Relaxed point defects in InF (Pbcm)

Each is one defect in a periodic cell, named by the atoms that it adds and removes. Nearby atoms may have rearranged, and its site needn't be the most stable one. Unless it was free, the lattice is the bulk crystal's, which may come from another functional.

O in place of one F atom (F31In32O, charge -1), relaxed in r2SCAN+rVV10:
64
Lattice="-5.9261 0 9.2827 5.9261 0 9.2827 -5.9261 10.9169 0" pbc="T T T"
In -1.449 2.759 1.159
F -3.635 4.859 3.412
In -1.385 5.387 3.444
F -2.316 2.111 3.464
F -2.282 7.578 3.475
In -4.533 8.118 3.523
F -3.607 10.309 3.457
In -7.305 10.867 3.5
In 1.389 0.084 5.747
F -3.622 3.328 5.686
F -2.283 0.594 5.798
In -1.396 2.784 5.784
F -2.299 6.051 5.786
In -7.303 8.234 5.822
In -1.378 8.233 5.774
F -3.622 8.78 5.767
In -4.542 5.44 5.865
F -3.612 4.888 8.047
F -2.316 2.128 8.122
F 3.609 2.111 8.138
In 1.347 2.676 8.102
In -7.312 5.387 8.15
In -1.351 5.431 8.079
F -8.208 7.58 8.131
F -2.292 7.606 8.119
In -4.545 8.149 8.138
F -9.533 10.31 8.136
F -3.623 10.324 8.113
In -1.38 10.867 8.098
In -1.355 0.001 8.166
F 2.291 4.86 8.173
In -4.566 2.687 8.447
In 1.386 0.055 10.446
F -2.302 0.59 10.445
F 3.642 0.58 10.442
In -1.557 2.918 10.441
F 2.253 3.284 10.434
O -3.73 3.369 10.441
In -4.484 5.47 10.445
In 1.352 5.476 10.443
F -8.231 6.045 10.443
F -2.254 6.093 10.448
In -7.279 8.209 10.44
In -1.364 8.251 10.436
F -9.535 8.744 10.437
F -3.612 8.795 10.436
In -10.472 10.869 10.445
In -4.563 2.687 12.44
In -1.356 0 12.719
F -2.316 2.13 12.77
In 1.346 2.676 12.785
F -3.609 4.892 12.832
In -1.348 5.437 12.795
F -2.293 7.609 12.776
In -4.544 8.151 12.756
F -3.622 10.326 12.758
In -4.54 5.439 15.021
In 1.39 0.09 15.147
F -2.284 0.593 15.088
In -1.398 2.784 15.094
F -2.299 6.053 15.105
F -3.622 8.783 15.106
F -3.624 3.326 15.185
In -4.533 8.119 17.364

O in place of one F atom (F31In32O, charge +1), relaxed in r2SCAN+rVV10:
64
Lattice="-5.9261 0 9.2827 5.9261 0 9.2827 -5.9261 10.9169 0" pbc="T T T"
In -1.467 2.73 1.175
F -2.347 2.077 3.412
F -3.658 4.859 3.351
In -1.434 5.397 3.4
F -2.255 7.567 3.44
F -3.589 10.318 3.427
In -7.301 10.819 3.511
In -4.509 8.141 3.557
F -3.631 3.357 5.589
In -1.411 2.829 5.691
F -2.355 6.04 5.695
F -3.593 8.824 5.732
In 1.423 0.12 5.767
F -2.265 0.669 5.783
In -4.559 5.435 5.848
In -1.368 8.207 5.767
In -7.274 8.239 5.916
F -3.657 4.818 7.968
F -2.256 7.529 7.986
In -1.407 5.36 8.075
F -8.172 7.56 8.106
In -4.473 8.121 8.134
F -9.512 10.325 8.106
F -3.613 10.283 8.064
In -1.377 10.8 8.136
In -1.35 0.078 8.165
F 3.584 2.082 8.168
F -2.383 2.163 8.162
In 1.33 2.682 8.16
F 2.282 4.868 8.21
In -7.336 5.395 8.268
In -4.58 2.7 8.505
F -2.323 6.091 10.294
F 3.677 0.579 10.422
F -2.277 0.683 10.444
F 2.269 3.297 10.426
In 1.322 5.518 10.45
F -8.263 6.094 10.426
F -9.521 8.805 10.405
F -3.562 8.784 10.351
In -1.598 2.971 10.481
O -3.76 3.447 10.454
In -4.507 5.531 10.498
In -1.343 8.17 10.511
In -7.264 8.288 10.475
In -10.429 10.896 10.473
In -4.51 10.914 10.47
In -4.578 2.697 12.426
F -2.376 2.16 12.732
In 1.332 2.674 12.741
F -2.26 7.487 12.705
F -3.601 10.254 12.696
In -1.35 0.057 12.766
F -3.647 4.835 12.888
In -4.489 8.115 12.857
In -1.375 5.338 12.971
F -2.261 0.663 15.086
In -4.567 5.432 15.08
F -2.339 6.065 15.082
F -3.586 8.83 15.06
In 1.418 0.136 15.19
In -1.413 2.806 15.255
F -3.628 3.35 15.269
In -4.508 8.145 17.388

O in place of one F atom (F31In32O, charge +1), relaxed in HSE06:
64
Lattice="-5.9261 0 9.2827 5.9261 0 9.2827 -5.9261 10.9169 0" pbc="T T T"
In -1.472 2.723 1.186
F -3.654 4.867 3.337
F -2.363 2.086 3.397
In -1.434 5.394 3.405
F -2.249 7.555 3.432
F -3.587 10.323 3.415
In -7.294 10.833 3.526
In -4.513 8.14 3.582
F -3.627 3.365 5.593
In -1.404 2.818 5.699
F -2.368 6.021 5.686
F -3.585 8.819 5.715
In 1.418 0.122 5.767
F -2.269 0.673 5.77
In -1.364 8.194 5.769
In -4.567 5.425 5.897
In -7.266 8.233 5.931
F -3.648 4.817 7.975
F -2.264 7.527 7.973
F -2.399 2.163 8.145
In -1.386 5.373 8.082
F -8.164 7.546 8.088
F -9.511 10.331 8.093
F -3.607 10.29 8.055
In -1.372 10.803 8.149
In -1.349 0.09 8.184
F 3.572 2.091 8.162
In 1.319 2.705 8.16
F 2.288 4.883 8.208
In -4.479 8.141 8.153
In -7.336 5.395 8.288
In -4.581 2.693 8.523
F -2.337 6.083 10.29
F -3.55 8.792 10.338
F 3.683 0.585 10.413
F -2.281 0.679 10.431
F 2.276 3.287 10.418
F -8.268 6.084 10.417
F -9.511 8.807 10.389
In -1.598 2.971 10.492
O -3.759 3.44 10.452
In -4.51 5.516 10.501
In 1.313 5.519 10.462
In -1.331 8.159 10.524
In -7.252 8.279 10.486
In -10.434 10.867 10.48
In -4.519 10.912 10.485
In -4.584 2.701 12.409
F -2.39 2.161 12.713
F -2.256 7.492 12.694
F -3.593 10.258 12.684
In -1.349 0.07 12.769
In 1.315 2.691 12.762
F -3.64 4.841 12.868
In -4.493 8.132 12.868
In -1.357 5.351 12.989
In -4.576 5.413 15.048
F -2.262 0.67 15.076
F -2.347 6.05 15.058
F -3.58 8.821 15.053
In 1.411 0.136 15.212
In -1.401 2.796 15.284
F -3.615 3.357 15.262
In -4.517 8.141 17.374

O in place of one F atom (F31In32O, charge -1), relaxed in HSE06:
64
Lattice="-5.9261 0 9.2827 5.9261 0 9.2827 -5.9261 10.9169 0" pbc="T T T"
In -1.452 2.746 1.157
F -3.633 4.871 3.406
In -1.376 5.384 3.439
F -2.321 2.107 3.462
F -2.282 7.575 3.478
In -4.543 8.113 3.534
F -3.614 10.316 3.46
In -7.299 10.862 3.5
In 1.378 0.093 5.747
F -3.613 3.335 5.679
F -2.287 0.59 5.797
In -1.38 2.78 5.775
F -2.296 6.043 5.79
In -7.295 8.231 5.829
In -1.369 8.228 5.766
F -3.618 8.782 5.762
In -4.547 5.432 5.885
F -3.607 4.899 8.049
F -2.313 2.125 8.127
F 3.605 2.107 8.142
In 1.332 2.691 8.1
In -1.337 5.434 8.069
F -8.208 7.576 8.131
F -2.293 7.603 8.119
In -4.552 8.158 8.139
F -9.539 10.318 8.13
F -3.625 10.333 8.114
In -1.374 10.863 8.096
In -1.351 0.004 8.169
F 2.293 4.872 8.177
In -7.303 5.385 8.154
In -4.571 2.683 8.46
In 1.375 0.057 10.448
F -2.305 0.577 10.446
F 3.641 0.572 10.444
In -1.571 2.927 10.439
F 2.254 3.286 10.432
O -3.737 3.374 10.441
In -4.486 5.47 10.445
In 1.344 5.481 10.444
F -8.227 6.039 10.444
In -7.268 8.204 10.439
In -1.355 8.238 10.435
F -9.531 8.746 10.436
F -3.608 8.797 10.436
In -10.48 10.853 10.446
F -2.253 6.082 10.45
In -4.569 2.685 12.427
In -1.352 0.002 12.713
F -2.313 2.126 12.767
In 1.331 2.69 12.788
F -3.605 4.903 12.826
In -1.335 5.44 12.803
F -2.293 7.608 12.778
In -4.55 8.159 12.758
F -3.625 10.334 12.754
In -4.544 5.43 15.002
In 1.379 0.099 15.149
F -2.288 0.588 15.092
In -1.383 2.78 15.099
F -2.295 6.044 15.105
F -3.619 8.786 15.11
F -3.614 3.333 15.19
In -4.542 8.114 17.356

O in place of one F atom (F31In32O, atomic moments summing to 0.9 μB), relaxed in HSE06:
64
Lattice="-5.9261 0 9.2827 5.9261 0 9.2827 -5.9261 10.9169 0" pbc="T T T"
In -1.468 2.732 1.193
F -2.355 2.097 3.401
F -3.64 4.862 3.355
F -2.268 7.565 3.428
F -3.601 10.317 3.416
In -1.4 5.383 3.456
In -7.296 10.86 3.545
In -4.53 8.123 3.58
F -3.62 3.355 5.633
F -2.335 6.035 5.715
F -3.601 8.801 5.71
In 1.389 0.101 5.786
F -2.286 0.629 5.753
In -1.391 2.801 5.799
In -1.366 8.208 5.796
In -4.554 5.436 5.921
In -7.277 8.238 5.905
F -3.617 4.866 8.014
F -2.287 7.57 8.026
F -2.352 2.142 8.097
F 3.582 2.099 8.122
In 1.325 2.705 8.136
In -1.355 5.419 8.115
F -8.191 7.562 8.085
F -9.527 10.325 8.093
F -3.619 10.309 8.062
In -1.379 10.839 8.142
In -1.347 0.044 8.212
F 2.292 4.878 8.169
In -7.317 5.387 8.237
In -4.524 8.148 8.185
In -4.571 2.685 8.51
F -2.3 0.628 10.412
F 3.649 0.582 10.398
F 2.261 3.294 10.402
O -3.743 3.408 10.448
F -8.243 6.062 10.407
F -2.288 6.087 10.358
F -9.518 8.782 10.389
F -3.579 8.801 10.372
In 1.383 0.036 10.493
In -1.591 2.944 10.486
In -4.483 5.487 10.483
In 1.333 5.502 10.468
In -7.257 8.238 10.492
In -1.338 8.209 10.511
In -10.47 10.855 10.478
In -4.571 2.688 12.415
F -2.344 2.142 12.725
F -2.274 7.568 12.714
F -3.611 10.303 12.702
In -1.352 0.034 12.764
In 1.316 2.694 12.801
F -3.618 4.886 12.826
In -4.528 8.151 12.832
In -1.343 5.412 12.906
In -4.554 5.421 15.017
F -2.281 0.622 15.059
F -2.315 6.053 15.053
F -3.601 8.805 15.065
In 1.385 0.117 15.203
In -1.393 2.787 15.192
F -3.615 3.347 15.204
In -4.537 8.121 17.377
